Relaxed structures from a DFT study of the etch step (*Si)2(*SiCl)SiCl + H2O(g) → (*Si)2(*SiCl)Si(OH) + HCl(g) (H2O replacing Cl) on Si(100)-(2×1), with one Cl on each dimer atom

They can include metastable forms, forms that only their symmetry keeps from distorting, and reference structures, such as a clean host or a free molecule. Many lattices were held, and may come from another functional. Learned potentials proposed many of the starting structures, and made any amorphous part.

A slab (8 Cl, 18 H, 1 O and 56 Si atoms), relaxed in r2SCAN+rVV10 with the first 32 atoms held:
83
Lattice="10.8715 0 0 0 10.8715 0 0 0 25" pbc="T T F"
H 0.805 0.805 6.004
H 6.24 0.804 6
H 1.913 1.913 6.004
H 7.35 1.914 6
H 3.523 3.523 6.004
H 8.958 3.522 6
H 4.63 4.63 6.004
H 10.068 4.632 6
H 0.804 6.24 6
H 6.241 6.241 6.004
H 1.914 7.35 6
H 7.348 7.348 6.004
H 3.522 8.958 6
H 8.959 8.959 6.004
H 4.632 10.068 6
H 10.066 10.066 6.004
Si 0 0 6.927
Si 5.436 0 6.927
Si 2.718 2.718 6.927
Si 8.154 2.718 6.927
Si 0 5.436 6.927
Si 5.436 5.436 6.927
Si 2.718 8.154 6.927
Si 8.154 8.154 6.927
Si 4.077 1.359 8.286
Si 9.513 1.359 8.286
Si 1.359 4.077 8.286
Si 6.795 4.077 8.286
Si 4.077 6.795 8.286
Si 9.513 6.795 8.286
Si 1.359 9.513 8.286
Si 6.795 9.513 8.286
Si 8.129 0.028 9.64
Si 5.456 2.701 9.643
Si 10.843 2.743 9.64
Si 8.17 5.416 9.643
Si 2.7 5.456 9.643
Si 0.028 8.129 9.639
Si 5.415 8.171 9.643
Si 2.742 10.844 9.639
Si 1.356 1.356 10.903
Si 4.081 4.081 10.93
Si 6.79 6.791 10.931
Si 9.515 9.515 10.903
Si 6.793 1.369 11.077
Si 9.504 4.08 11.078
Si 1.366 6.793 11.078
Si 4.077 9.504 11.077
Si -0.001 0 12.224
Si 2.708 2.712 12.223
Si 8.163 8.16 12.222
Si 5.433 5.437 12.275
Si 5.435 0 12.461
Si 8.138 2.734 12.487
Si 10.87 5.437 12.465
Si 2.73 8.141 12.487
Si 9.577 1.297 13.7
Si 3.999 1.42 13.698
Si 1.426 4.008 13.701
Si 9.443 6.865 13.704
Si 6.871 9.452 13.695
Si 1.291 9.576 13.704
Si 6.719 4.154 13.776
Si 4.149 6.723 13.775
Si 2.203 0.502 14.911
Si 0.5 2.211 14.91
Si 4.901 3.194 14.945
Si 5.964 7.684 14.948
Si 10.366 8.664 14.913
Si 8.664 10.373 14.909
Si 3.185 4.921 14.969
Si 7.68 5.957 14.973
Cl 5.438 2.429 16.805
Cl 2.353 5.442 16.787
Cl 8.498 5.423 16.79
Cl 5.415 8.482 16.786
Cl 2.656 0.02 16.862
Cl 0.005 2.645 16.86
Cl 10.854 8.233 16.866
Cl 8.209 10.865 16.857
O 5.427 5.466 16.963
H 5.654 4.708 17.516
H 5.089 6.149 17.554

A slab (8 Cl, 18 H, 1 O and 56 Si atoms), relaxed in r2SCAN+rVV10 with the first 32 atoms held:
83
Lattice="10.8715 0 0 0 10.8715 0 0 0 25" pbc="T T F"
H 0.805 0.805 6.004
H 6.24 0.804 6
H 1.913 1.913 6.004
H 7.35 1.914 6
H 3.523 3.523 6.004
H 8.958 3.522 6
H 4.63 4.63 6.004
H 10.068 4.632 6
H 0.804 6.24 6
H 6.241 6.241 6.004
H 1.914 7.35 6
H 7.348 7.348 6.004
H 3.522 8.958 6
H 8.959 8.959 6.004
H 4.632 10.068 6
H 10.066 10.066 6.004
Si 0 0 6.927
Si 5.436 0 6.927
Si 2.718 2.718 6.927
Si 8.154 2.718 6.927
Si 0 5.436 6.927
Si 5.436 5.436 6.927
Si 2.718 8.154 6.927
Si 8.154 8.154 6.927
Si 4.077 1.359 8.286
Si 9.513 1.359 8.286
Si 1.359 4.077 8.286
Si 6.795 4.077 8.286
Si 4.077 6.795 8.286
Si 9.513 6.795 8.286
Si 1.359 9.513 8.286
Si 6.795 9.513 8.286
Si 8.138 0.014 9.64
Si 5.452 2.699 9.641
Si 10.849 2.749 9.643
Si 8.181 5.415 9.64
Si 2.69 5.458 9.642
Si 0.021 8.125 9.643
Si 5.42 8.171 9.643
Si 2.734 10.857 9.636
Si 1.359 1.369 10.919
Si 4.062 4.074 10.922
Si 6.81 6.793 10.924
Si 9.51 9.497 10.926
Si 6.806 1.367 11.058
Si 9.531 4.104 11.083
Si 1.341 6.777 11.086
Si 4.063 9.507 11.056
Si 0 -0.001 12.224
Si 5.437 5.431 12.223
Si 2.691 2.738 12.263
Si 8.175 8.129 12.272
Si 8.173 2.735 12.446
Si 5.434 10.869 12.42
Si 10.87 5.443 12.542
Si 2.697 8.148 12.452
Si 9.588 1.311 13.69
Si 4.025 1.41 13.671
Si 6.754 4.151 13.698
Si 4.134 6.733 13.684
Si 6.837 9.454 13.675
Si 1.279 9.57 13.707
Si 1.415 4.007 13.814
Si 9.46 6.88 13.835
Si 2.264 0.466 14.89
Si 4.96 3.199 14.865
Si 3.297 4.915 14.912
Si 5.903 7.678 14.897
Si 8.585 10.433 14.877
Si 0.528 2.13 14.96
Si 7.593 5.962 14.95
Si 10.325 8.775 14.98
O 3.074 5.294 16.531
Cl 0.157 5.511 16.641
Cl 7.954 0.102 16.761
H 1.473 5.468 16.778
Cl 5.364 8.155 16.826
Cl 2.854 10.843 16.799
Cl 5.304 2.8 16.878
Cl 7.827 5.458 16.934
Cl 0.038 2.243 16.954
Cl 10.773 8.736 16.985
H 3.586 4.759 17.156

A slab (8 Cl, 18 H, 1 O and 56 Si atoms), relaxed in r2SCAN+rVV10 with the first 32 atoms held:
83
Lattice="10.8715 0 0 0 10.8715 0 0 0 25" pbc="T T F"
H 0.805 0.805 6.004
H 6.24 0.804 6
H 1.913 1.913 6.004
H 7.35 1.914 6
H 3.523 3.523 6.004
H 8.958 3.522 6
H 4.63 4.63 6.004
H 10.068 4.632 6
H 0.804 6.24 6
H 6.241 6.241 6.004
H 1.914 7.35 6
H 7.348 7.348 6.004
H 3.522 8.958 6
H 8.959 8.959 6.004
H 4.632 10.068 6
H 10.066 10.066 6.004
Si 0 0 6.927
Si 5.436 0 6.927
Si 2.718 2.718 6.927
Si 8.154 2.718 6.927
Si 0 5.436 6.927
Si 5.436 5.436 6.927
Si 2.718 8.154 6.927
Si 8.154 8.154 6.927
Si 4.077 1.359 8.286
Si 9.513 1.359 8.286
Si 1.359 4.077 8.286
Si 6.795 4.077 8.286
Si 4.077 6.795 8.286
Si 9.513 6.795 8.286
Si 1.359 9.513 8.286
Si 6.795 9.513 8.286
Si 8.136 0.019 9.641
Si 5.455 2.699 9.64
Si 10.852 2.738 9.642
Si 8.172 5.417 9.641
Si 2.696 5.46 9.64
Si 0.023 8.132 9.642
Si 5.413 8.175 9.642
Si 2.739 10.848 9.64
Si 1.355 1.349 10.921
Si 4.08 4.086 10.922
Si 6.787 6.792 10.923
Si 9.518 9.515 10.924
Si 6.791 1.355 11.066
Si 9.516 4.082 11.067
Si 1.37 6.806 11.075
Si 4.065 9.501 11.075
Si 2.716 2.72 12.225
Si 8.152 8.154 12.233
Si 5.419 5.453 12.259
Si 0.018 10.854 12.258
Si 8.152 2.718 12.448
Si 0.006 5.448 12.46
Si 2.717 8.153 12.499
Si 5.427 10.861 12.457
Si 9.571 1.296 13.69
Si 4.009 1.42 13.7
Si 1.424 4.016 13.704
Si 6.735 4.138 13.693
Si 9.451 6.865 13.712
Si 6.852 9.442 13.712
Si 4.137 6.744 13.783
Si 1.296 9.562 13.783
Si 2.195 0.548 14.92
Si 0.476 2.235 14.908
Si 4.957 3.197 14.91
Si 3.24 4.885 14.923
Si 7.671 5.914 14.914
Si 5.981 7.633 14.949
Si 10.318 8.679 14.944
Si 8.628 10.397 14.913
O 2.719 8.15 15.766
H 2.343 7.485 16.36
H 3.052 8.841 16.358
Cl 8.128 0.062 16.836
Cl 5.461 2.713 16.845
Cl 10.834 2.717 16.842
Cl 8.173 5.378 16.837
Cl 2.714 0.212 16.909
Cl 2.731 5.214 16.914
Cl 5.667 8.129 16.932
Cl 10.641 8.19 16.928

A slab (8 Cl, 18 H, 1 O and 56 Si atoms), relaxed in r2SCAN+rVV10 with the first 32 atoms held:
83
Lattice="10.8715 0 0 0 10.8715 0 0 0 25" pbc="T T F"
H 0.805 0.805 6.004
H 6.24 0.804 6
H 1.913 1.913 6.004
H 7.35 1.914 6
H 3.523 3.523 6.004
H 8.958 3.522 6
H 4.63 4.63 6.004
H 10.068 4.632 6
H 0.804 6.24 6
H 6.241 6.241 6.004
H 1.914 7.35 6
H 7.348 7.348 6.004
H 3.522 8.958 6
H 8.959 8.959 6.004
H 4.632 10.068 6
H 10.066 10.066 6.004
Si 0 0 6.927
Si 5.436 0 6.927
Si 2.718 2.718 6.927
Si 8.154 2.718 6.927
Si 0 5.436 6.927
Si 5.436 5.436 6.927
Si 2.718 8.154 6.927
Si 8.154 8.154 6.927
Si 4.077 1.359 8.286
Si 9.513 1.359 8.286
Si 1.359 4.077 8.286
Si 6.795 4.077 8.286
Si 4.077 6.795 8.286
Si 9.513 6.795 8.286
Si 1.359 9.513 8.286
Si 6.795 9.513 8.286
Si 8.13 0.028 9.64
Si 5.456 2.699 9.643
Si 10.844 2.742 9.64
Si 8.172 5.415 9.642
Si 2.699 5.457 9.643
Si 0.028 8.13 9.64
Si 5.414 8.172 9.642
Si 2.742 10.844 9.64
Si 1.355 1.356 10.906
Si 4.079 4.08 10.928
Si 6.791 6.791 10.927
Si 9.516 9.516 10.904
Si 6.794 1.366 11.079
Si 9.506 4.078 11.077
Si 1.366 6.794 11.078
Si 4.078 9.506 11.077
Si -0.001 0 12.229
Si 2.71 2.71 12.225
Si 8.161 8.162 12.22
Si 5.434 5.435 12.266
Si 8.142 2.73 12.485
Si 10.868 5.439 12.465
Si 2.729 8.143 12.486
Si 5.438 10.869 12.465
Si 9.575 1.294 13.708
Si 4.003 1.42 13.702
Si 1.419 4.002 13.702
Si 9.439 6.868 13.701
Si 6.867 9.439 13.701
Si 1.293 9.576 13.708
Si 6.726 4.158 13.764
Si 4.157 6.726 13.764
Si 2.206 0.501 14.916
Si 0.501 2.206 14.917
Si 4.918 3.196 14.941
Si 3.197 4.916 14.938
Si 10.367 8.661 14.914
Si 8.66 10.367 14.913
Si 7.679 5.955 14.97
Si 5.953 7.68 14.973
Cl 5.43 2.439 16.807
Cl 2.443 5.427 16.807
Cl 8.504 5.359 16.762
Cl 5.358 8.507 16.762
Cl 2.644 0.029 16.871
Cl 0.026 2.644 16.871
Cl 10.857 8.203 16.861
Cl 8.201 10.857 16.859
O 5.552 5.55 17.196
H 4.668 5.717 17.548
H 5.808 4.691 17.554

A slab (8 Cl, 18 H, 1 O and 56 Si atoms), relaxed in r2SCAN+rVV10 with the first 32 atoms held:
83
Lattice="10.8715 0 0 0 10.8715 0 0 0 25" pbc="T T F"
H 0.805 0.805 6.004
H 6.24 0.804 6
H 1.913 1.913 6.004
H 7.35 1.914 6
H 3.523 3.523 6.004
H 8.958 3.522 6
H 4.63 4.63 6.004
H 10.068 4.632 6
H 0.804 6.24 6
H 6.241 6.241 6.004
H 1.914 7.35 6
H 7.348 7.348 6.004
H 3.522 8.958 6
H 8.959 8.959 6.004
H 4.632 10.068 6
H 10.066 10.066 6.004
Si 0 0 6.927
Si 5.436 0 6.927
Si 2.718 2.718 6.927
Si 8.154 2.718 6.927
Si 0 5.436 6.927
Si 5.436 5.436 6.927
Si 2.718 8.154 6.927
Si 8.154 8.154 6.927
Si 4.077 1.359 8.286
Si 9.513 1.359 8.286
Si 1.359 4.077 8.286
Si 6.795 4.077 8.286
Si 4.077 6.795 8.286
Si 9.513 6.795 8.286
Si 1.359 9.513 8.286
Si 6.795 9.513 8.286
Si 8.132 0.021 9.641
Si 5.457 2.696 9.641
Si 10.85 2.739 9.641
Si 8.175 5.414 9.641
Si 2.695 5.458 9.641
Si 0.021 8.132 9.641
Si 5.414 8.176 9.641
Si 2.74 10.85 9.641
Si 1.359 1.359 10.92
Si 4.076 4.077 10.919
Si 6.795 6.797 10.919
Si 9.512 9.512 10.92
Si 6.795 1.359 11.074
Si 9.514 4.077 11.074
Si 1.36 6.796 11.075
Si 4.077 9.512 11.075
Si 2.717 2.718 12.241
Si 5.435 5.438 12.238
Si 8.153 8.155 12.242
Si 0.001 10.87 12.24
Si 5.437 -0.001 12.471
Si 8.155 2.717 12.469
Si 0 5.438 12.471
Si 2.718 8.153 12.473
Si 9.577 1.291 13.719
Si 4.01 1.422 13.719
Si 1.426 4.014 13.72
Si 6.732 4.146 13.715
Si 4.145 6.73 13.722
Si 9.447 6.862 13.721
Si 6.861 9.447 13.723
Si 1.293 9.578 13.722
Si 2.215 0.502 14.935
Si 0.505 2.213 14.925
Si 4.937 3.222 14.921
Si 3.225 4.931 14.932
Si 7.651 5.94 14.933
Si 5.94 7.651 14.936
Si 10.37 8.656 14.935
Si 8.659 10.367 14.936
Cl 2.703 0.036 16.874
Cl 5.458 2.719 16.853
Cl 10.867 2.709 16.864
Cl 2.742 5.403 16.876
Cl 8.147 5.438 16.864
Cl 5.44 8.147 16.867
Cl 10.87 8.156 16.865
Cl 8.166 10.865 16.868
H 2.028 2.628 18.576
H 3.491 3.007 18.694
O 2.744 2.697 19.217

A slab (7 Cl, 17 H, 1 O and 56 Si atoms), relaxed in r2SCAN+rVV10 with the first 32 atoms held:
81
Lattice="10.8715 0 0 0 10.8715 0 0 0 25" pbc="T T F"
H 0.805 0.805 6.004
H 6.24 0.804 6
H 1.913 1.913 6.004
H 7.35 1.914 6
H 3.523 3.523 6.004
H 8.958 3.522 6
H 4.63 4.63 6.004
H 10.068 4.632 6
H 0.804 6.24 6
H 6.241 6.241 6.004
H 1.914 7.35 6
H 7.348 7.348 6.004
H 3.522 8.958 6
H 8.959 8.959 6.004
H 4.632 10.068 6
H 10.066 10.066 6.004
Si 0 0 6.927
Si 5.436 0 6.927
Si 2.718 2.718 6.927
Si 8.154 2.718 6.927
Si 0 5.436 6.927
Si 5.436 5.436 6.927
Si 2.718 8.154 6.927
Si 8.154 8.154 6.927
Si 4.077 1.359 8.286
Si 9.513 1.359 8.286
Si 1.359 4.077 8.286
Si 6.795 4.077 8.286
Si 4.077 6.795 8.286
Si 9.513 6.795 8.286
Si 1.359 9.513 8.286
Si 6.795 9.513 8.286
Si 8.132 0.022 9.641
Si 5.461 2.695 9.64
Si 10.849 2.739 9.64
Si 8.171 5.416 9.642
Si 2.697 5.457 9.64
Si 0.021 8.135 9.642
Si 5.414 8.175 9.642
Si 2.741 10.848 9.641
Si 1.361 1.358 10.917
Si 4.083 4.078 10.915
Si 6.791 6.795 10.926
Si 9.511 9.515 10.923
Si 6.797 1.358 11.076
Si 9.508 4.075 11.071
Si 1.36 6.797 11.072
Si 4.078 9.511 11.076
Si 0 0.006 12.244
Si 2.729 2.713 12.228
Si 5.43 5.435 12.248
Si 8.153 8.155 12.245
Si 8.152 2.718 12.476
Si 10.868 5.435 12.458
Si 2.722 8.151 12.472
Si 5.44 10.868 12.472
Si 9.576 1.296 13.732
Si 4.02 1.426 13.717
Si 1.437 4.017 13.687
Si 6.723 4.138 13.725
Si 4.133 6.722 13.735
Si 9.448 6.856 13.717
Si 6.862 9.446 13.73
Si 1.294 9.576 13.715
Si 2.219 0.503 14.919
Si 0.525 2.227 14.901
Si 4.913 3.234 14.931
Si 7.649 5.936 14.929
Si 5.936 7.645 14.935
Si 10.375 8.649 14.929
Si 8.665 10.363 14.94
Si 3.192 4.944 14.961
O 2.778 5.413 16.482
Cl 2.698 0.02 16.863
Cl 5.395 2.738 16.876
Cl 0.126 2.807 16.855
Cl 8.148 5.442 16.866
Cl 0.018 8.131 16.855
Cl 5.44 8.122 16.874
Cl 8.191 10.87 16.878
H 2.192 4.835 16.985

A slab (7 Cl, 17 H, 1 O and 56 Si atoms), relaxed in r2SCAN+rVV10 with the first 32 atoms held:
81
Lattice="10.8715 0 0 0 10.8715 0 0 0 25" pbc="T T F"
H 0.805 0.805 6.004
H 6.24 0.804 6
H 1.913 1.913 6.004
H 7.35 1.914 6
H 3.523 3.523 6.004
H 8.958 3.522 6
H 4.63 4.63 6.004
H 10.068 4.632 6
H 0.804 6.24 6
H 6.241 6.241 6.004
H 1.914 7.35 6
H 7.348 7.348 6.004
H 3.522 8.958 6
H 8.959 8.959 6.004
H 4.632 10.068 6
H 10.066 10.066 6.004
Si 0 0 6.927
Si 5.436 0 6.927
Si 2.718 2.718 6.927
Si 8.154 2.718 6.927
Si 0 5.436 6.927
Si 5.436 5.436 6.927
Si 2.718 8.154 6.927
Si 8.154 8.154 6.927
Si 4.077 1.359 8.286
Si 9.513 1.359 8.286
Si 1.359 4.077 8.286
Si 6.795 4.077 8.286
Si 4.077 6.795 8.286
Si 9.513 6.795 8.286
Si 1.359 9.513 8.286
Si 6.795 9.513 8.286
Si 8.131 0.022 9.641
Si 5.458 2.695 9.641
Si 10.85 2.74 9.641
Si 8.175 5.413 9.642
Si 2.697 5.457 9.64
Si 0.021 8.132 9.641
Si 5.415 8.175 9.64
Si 2.74 10.852 9.643
Si 1.361 1.365 10.922
Si 4.075 4.073 10.917
Si 6.792 6.793 10.92
Si 9.51 9.512 10.919
Si 6.796 1.359 11.076
Si 9.511 4.072 11.076
Si 1.358 6.794 11.072
Si 4.081 9.515 11.074
Si 10.869 0.004 12.236
Si 2.718 2.723 12.246
Si 5.435 5.428 12.236
Si 8.15 8.153 12.241
Si 5.439 0.002 12.475
Si 8.153 2.714 12.477
Si 0.003 5.428 12.467
Si 2.724 8.152 12.462
Si 9.581 1.29 13.73
Si 4.014 1.429 13.722
Si 1.436 4.024 13.73
Si 6.722 4.136 13.723
Si 4.137 6.718 13.71
Si 9.445 6.851 13.71
Si 6.865 9.449 13.73
Si 1.3 9.581 13.703
Si 2.213 0.505 14.924
Si 0.509 2.222 14.929
Si 4.92 3.23 14.941
Si 7.647 5.936 14.927
Si 5.932 7.642 14.915
Si 10.386 8.641 14.909
Si 8.673 10.354 14.942
Si 3.217 4.952 14.98
O 2.86 5.292 16.547
H 2.692 6.203 16.811
Cl 0.081 8.081 16.819
Cl 0.026 2.723 16.866
Cl 5.436 2.709 16.865
Cl 8.139 5.449 16.866
Cl 5.379 8.099 16.854
Cl 8.184 10.826 16.885
Cl 2.703 10.868 16.859

A slab (7 Cl, 17 H, 1 O and 56 Si atoms), relaxed in r2SCAN+rVV10 with the first 32 atoms held:
81
Lattice="10.8715 0 0 0 10.8715 0 0 0 25" pbc="T T F"
H 0.805 0.805 6.004
H 6.24 0.804 6
H 1.913 1.913 6.004
H 7.35 1.914 6
H 3.523 3.523 6.004
H 8.958 3.522 6
H 4.63 4.63 6.004
H 10.068 4.632 6
H 0.804 6.24 6
H 6.241 6.241 6.004
H 1.914 7.35 6
H 7.348 7.348 6.004
H 3.522 8.958 6
H 8.959 8.959 6.004
H 4.632 10.068 6
H 10.066 10.066 6.004
Si 0 0 6.927
Si 5.436 0 6.927
Si 2.718 2.718 6.927
Si 8.154 2.718 6.927
Si 0 5.436 6.927
Si 5.436 5.436 6.927
Si 2.718 8.154 6.927
Si 8.154 8.154 6.927
Si 4.077 1.359 8.286
Si 9.513 1.359 8.286
Si 1.359 4.077 8.286
Si 6.795 4.077 8.286
Si 4.077 6.795 8.286
Si 9.513 6.795 8.286
Si 1.359 9.513 8.286
Si 6.795 9.513 8.286
Si 8.132 0.022 9.641
Si 5.458 2.696 9.641
Si 10.85 2.74 9.641
Si 8.174 5.415 9.641
Si 2.696 5.457 9.641
Si 0.021 8.132 9.641
Si 5.414 8.175 9.641
Si 2.739 10.851 9.641
Si 1.361 1.362 10.921
Si 4.077 4.075 10.919
Si 6.792 6.793 10.922
Si 9.512 9.513 10.92
Si 6.796 1.358 11.074
Si 9.511 4.076 11.072
Si 1.359 6.795 11.074
Si 4.076 9.512 11.073
Si 0 0.003 12.239
Si 2.719 2.721 12.244
Si 5.43 5.435 12.243
Si 8.152 8.153 12.241
Si 8.155 2.716 12.47
Si 0 5.433 12.467
Si 2.719 8.154 12.469
Si 5.437 10.869 12.469
Si 9.579 1.293 13.723
Si 4.014 1.419 13.719
Si 1.43 4.021 13.722
Si 6.731 4.139 13.719
Si 4.132 6.725 13.724
Si 9.448 6.858 13.716
Si 6.86 9.445 13.723
Si 1.293 9.578 13.716
Si 2.213 0.503 14.927
Si 0.509 2.221 14.922
Si 4.917 3.233 14.911
Si 7.649 5.939 14.925
Si 5.934 7.645 14.926
Si 10.371 8.653 14.929
Si 8.66 10.366 14.931
Si 3.215 4.942 14.964
O 2.848 5.358 16.512
Cl 2.706 0.012 16.865
Cl 8.156 0.006 16.861
Cl 0.042 2.739 16.864
Cl 5.338 2.799 16.896
Cl 8.145 5.438 16.86
Cl 0.014 8.139 16.854
Cl 5.432 8.117 16.867
H 3.178 4.793 17.219

A slab (7 Cl, 17 H, 1 O and 56 Si atoms), relaxed in r2SCAN+rVV10 with the first 32 atoms held:
81
Lattice="10.8715 0 0 0 10.8715 0 0 0 25" pbc="T T F"
H 0.805 0.805 6.004
H 6.24 0.804 6
H 1.913 1.913 6.004
H 7.35 1.914 6
H 3.523 3.523 6.004
H 8.958 3.522 6
H 4.63 4.63 6.004
H 10.068 4.632 6
H 0.804 6.24 6
H 6.241 6.241 6.004
H 7.348 7.348 6.004
H 1.914 7.35 6
H 3.522 8.958 6
H 8.959 8.959 6.004
H 4.632 10.068 6
H 10.066 10.066 6.004
Si 0 0 6.927
Si 5.436 0 6.927
Si 2.718 2.718 6.927
Si 8.154 2.718 6.927
Si 0 5.436 6.927
Si 5.436 5.436 6.927
Si 2.718 8.154 6.927
Si 8.154 8.154 6.927
Si 4.077 1.359 8.286
Si 9.513 1.359 8.286
Si 1.359 4.077 8.286
Si 6.795 4.077 8.286
Si 4.077 6.795 8.286
Si 9.513 6.795 8.286
Si 1.359 9.513 8.286
Si 6.795 9.513 8.286
Si 8.132 0.021 9.641
Si 5.459 2.692 9.64
Si 10.851 2.74 9.641
Si 8.178 5.414 9.641
Si 2.696 5.458 9.64
Si 0.02 8.133 9.642
Si 5.414 8.177 9.64
Si 2.739 10.854 9.642
Si 1.36 1.364 10.924
Si 4.076 4.072 10.912
Si 6.796 6.795 10.916
Si 9.51 9.513 10.922
Si 6.798 1.357 11.076
Si 9.514 4.075 11.075
Si 1.358 6.795 11.072
Si 4.078 9.516 11.072
Si 0 0.001 12.241
Si 2.72 2.724 12.246
Si 5.44 5.425 12.225
Si 8.149 8.154 12.243
Si 5.437 0.001 12.473
Si 8.158 2.714 12.472
Si 0.004 5.432 12.47
Si 2.72 8.157 12.461
Si 9.582 1.292 13.727
Si 4.017 1.431 13.721
Si 1.432 4.021 13.731
Si 6.727 4.135 13.714
Si 4.139 6.716 13.689
Si 9.45 6.859 13.714
Si 6.86 9.45 13.731
Si 1.298 9.579 13.714
Si 2.219 0.504 14.924
Si 0.511 2.217 14.932
Si 4.92 3.241 14.928
Si 7.651 5.934 14.917
Si 5.929 7.63 14.902
Si 10.377 8.651 14.926
Si 8.665 10.362 14.937
Si 3.209 4.959 14.959
O 2.731 5.369 16.478
Cl 2.724 0 16.856
Cl 0.033 2.714 16.87
Cl 5.42 2.756 16.872
Cl 8.133 5.45 16.859
Cl 5.352 8.03 16.856
Cl 0.021 8.135 16.851
Cl 8.162 10.841 16.875
H 3.32 5.922 17.003

A slab (7 Cl, 17 H, 1 O and 56 Si atoms), relaxed in r2SCAN+rVV10 with the first 32 atoms held:
81
Lattice="10.8715 0 0 0 10.8715 0 0 0 25" pbc="T T F"
H 0.805 0.805 6.004
H 6.24 0.804 6
H 1.913 1.913 6.004
H 7.35 1.914 6
H 3.523 3.523 6.004
H 8.958 3.522 6
H 4.63 4.63 6.004
H 10.068 4.632 6
H 0.804 6.24 6
H 6.241 6.241 6.004
H 1.914 7.35 6
H 7.348 7.348 6.004
H 3.522 8.958 6
H 8.959 8.959 6.004
H 4.632 10.068 6
H 10.066 10.066 6.004
Si 0 0 6.927
Si 5.436 0 6.927
Si 2.718 2.718 6.927
Si 8.154 2.718 6.927
Si 0 5.436 6.927
Si 5.436 5.436 6.927
Si 2.718 8.154 6.927
Si 8.154 8.154 6.927
Si 4.077 1.359 8.286
Si 9.513 1.359 8.286
Si 1.359 4.077 8.286
Si 6.795 4.077 8.286
Si 4.077 6.795 8.286
Si 9.513 6.795 8.286
Si 1.359 9.513 8.286
Si 6.795 9.513 8.286
Si 8.133 0.021 9.641
Si 5.458 2.696 9.641
Si 10.851 2.739 9.641
Si 8.174 5.414 9.641
Si 2.697 5.457 9.641
Si 0.022 8.132 9.641
Si 5.414 8.175 9.641
Si 2.739 10.851 9.642
Si 1.361 1.361 10.922
Si 4.078 4.076 10.92
Si 6.793 6.794 10.92
Si 9.513 9.513 10.92
Si 6.797 1.359 11.074
Si 9.513 4.076 11.071
Si 1.36 6.796 11.074
Si 4.077 9.512 11.073
Si 0.002 0.001 12.242
Si 2.72 2.722 12.244
Si 5.432 5.436 12.243
Si 8.152 8.154 12.239
Si 8.158 2.715 12.47
Si 0.001 5.433 12.466
Si 2.722 8.153 12.47
Si 5.439 10.868 12.468
Si 9.582 1.292 13.724
Si 4.016 1.418 13.718
Si 1.431 4.021 13.723
Si 6.736 4.141 13.716
Si 4.135 6.725 13.726
Si 9.449 6.86 13.712
Si 6.863 9.446 13.725
Si 1.296 9.578 13.719
Si 2.215 0.506 14.929
Si 0.51 2.222 14.925
Si 4.922 3.235 14.905
Si 7.653 5.94 14.924
Si 5.937 7.645 14.927
Si 10.372 8.653 14.928
Si 8.661 10.367 14.933
Si 3.218 4.937 14.962
O 2.841 5.315 16.517
Cl 2.718 0.019 16.866
Cl 8.15 0 16.863
Cl 0.039 2.73 16.866
Cl 5.345 2.812 16.893
Cl 8.15 5.442 16.859
Cl 0.014 8.137 16.853
Cl 5.435 8.113 16.87
H 3.314 4.844 17.213
